Relaxed structures: Fm-3m Pt(100) on Pnma LaLuO3(100)

6 cells of Pt(100) on 1 of LaLuO3(100), with [011] along [001]; the film is strained by +3.8% and −0.6% in the plane and −2.7% along its normal. The learned potential PET-MAD placed the film on the substrate, for up to three pairs of terminations. DFT then relaxed up to 6 Å on each side of the interface, with the rest of the substrate held and the rest of the film rigid, and the same atoms of each slab alone.

The interface (La14Lu14O42Pt36), relaxed in r2SCAN+rVV10:
106
Lattice="5.7778 0 0 0 8.2952 0 0 0 44.8" pbc="T T F"
O 3.693 0.135 6.95
O 3.691 4.013 6.95
O 0.62 2.074 7.495
La 2.971 6.224 7.593
Lu 5.632 0.097 7.848
Lu 5.629 4.053 7.846
La 2.863 2.075 7.953
O 5.24 6.221 8.002
O 1.671 4.697 8.988
O 1.673 7.745 8.987
O 4.712 0.478 9.672
O 4.71 3.668 9.671
La 0.128 6.221 10.44
O 2.211 2.074 10.454
Lu 2.869 0.005 10.752
Lu 2.869 4.143 10.753
O 3.552 6.222 11.008
La 5.707 2.074 11.113
O 1.131 4.659 11.96
O 1.131 7.784 11.96
O 4.02 0.511 12.588
O 4.02 3.636 12.588
O 0.673 2.074 13.482
La 2.809 6.221 13.474
Lu 0 0 13.763
Lu 0 4.148 13.763
O 5.105 6.221 14.045
La 2.969 2.074 14.052
O 1.758 4.659 14.938
O 1.758 7.784 14.938
O 4.647 0.511 15.566
O 4.647 3.636 15.566
O 2.216 2.074 16.46
La 0.08 6.221 16.452
Lu 2.889 0 16.741
Lu 2.889 4.148 16.741
La 5.698 2.074 17.03
O 3.562 6.221 17.023
O 1.131 4.659 17.916
O 1.131 7.784 17.916
O 4.02 0.511 18.544
O 4.02 3.636 18.544
O 0.673 2.074 19.438
La 2.809 6.221 19.43
Lu 0 0 19.719
Lu 0 4.148 19.719
La 2.969 2.074 20.008
O 5.105 6.221 20.001
O 1.758 4.659 20.894
O 1.758 7.784 20.894
O 4.617 0.506 21.485
O 4.62 3.644 21.488
La 0.076 6.218 22.415
O 2.258 2.074 22.51
Lu 2.895 4.163 22.692
Lu 2.894 8.278 22.692
La 5.677 2.071 22.966
O 3.565 6.221 22.98
O 1.141 4.689 23.906
O 1.137 7.753 23.899
O 4.133 0.459 24.426
O 4.13 3.693 24.432
O 0.569 2.072 25.276
La 2.832 6.213 25.387
Lu 0.041 0.007 25.713
La 2.9 2.071 25.732
Lu 0.041 4.135 25.719
O 5.153 6.219 26.031
O 2.05 4.259 26.465
O 2.053 8.176 26.453
Pt 4.746 6.206 28.172
Pt 1.764 0.659 28.339
Pt 1.764 3.452 28.343
Pt 4.726 0.704 28.367
Pt 4.726 3.41 28.366
Pt 1.818 6.207 28.564
Pt 0.475 2.057 30.271
Pt 3.253 2.057 30.289
Pt 0.361 4.823 30.338
Pt 3.356 4.833 30.279
Pt 0.363 7.587 30.338
Pt 3.355 7.577 30.28
Pt 1.866 0.666 32.213
Pt 4.745 0.687 32.193
Pt 1.865 3.448 32.212
Pt 4.745 3.427 32.194
Pt 1.869 6.204 32.207
Pt 4.74 6.205 32.247
Pt 0.412 2.057 34.099
Pt 3.301 2.057 34.099
Pt 0.412 4.822 34.099
Pt 3.301 4.822 34.099
Pt 0.412 7.587 34.099
Pt 3.301 7.587 34.099
Pt 1.858 0.673 36.007
Pt 4.747 0.673 36.007
Pt 1.858 3.438 36.007
Pt 4.747 3.438 36.007
Pt 1.858 6.203 36.007
Pt 4.747 6.203 36.007
Pt 0.415 2.058 37.869
Pt 3.304 2.058 37.869
Pt 0.415 4.823 37.869
Pt 3.304 4.823 37.869
Pt 0.415 7.588 37.869
Pt 3.304 7.588 37.869

The strained slab of Fm-3m Pt(100) alone (Pt36), relaxed in r2SCAN+rVV10:
36
Lattice="5.7778 0 0 0 8.2952 0 0 0 23.04" pbc="T T F"
Pt 1.815 0.665 6.811
Pt 4.702 0.665 6.811
Pt 1.813 3.43 6.811
Pt 4.703 3.43 6.811
Pt 1.813 6.196 6.811
Pt 4.704 6.196 6.811
Pt 0.369 2.048 8.682
Pt 3.258 2.048 8.682
Pt 0.369 4.813 8.682
Pt 3.258 4.813 8.682
Pt 0.369 7.579 8.682
Pt 3.258 7.578 8.682
Pt 1.813 0.665 10.576
Pt 4.701 0.665 10.576
Pt 1.812 3.43 10.576
Pt 4.701 3.43 10.576
Pt 1.813 6.196 10.576
Pt 4.702 6.195 10.576
Pt 0.368 2.048 12.472
Pt 3.257 2.048 12.472
Pt 0.368 4.813 12.472
Pt 3.257 4.813 12.472
Pt 0.368 7.578 12.472
Pt 3.257 7.578 12.472
Pt 1.815 0.664 14.38
Pt 4.704 0.664 14.38
Pt 1.815 3.429 14.38
Pt 4.704 3.429 14.38
Pt 1.815 6.194 14.38
Pt 4.704 6.194 14.38
Pt 0.371 2.049 16.242
Pt 3.26 2.049 16.242
Pt 0.371 4.814 16.242
Pt 3.26 4.814 16.242
Pt 0.371 7.579 16.242
Pt 3.26 7.579 16.242
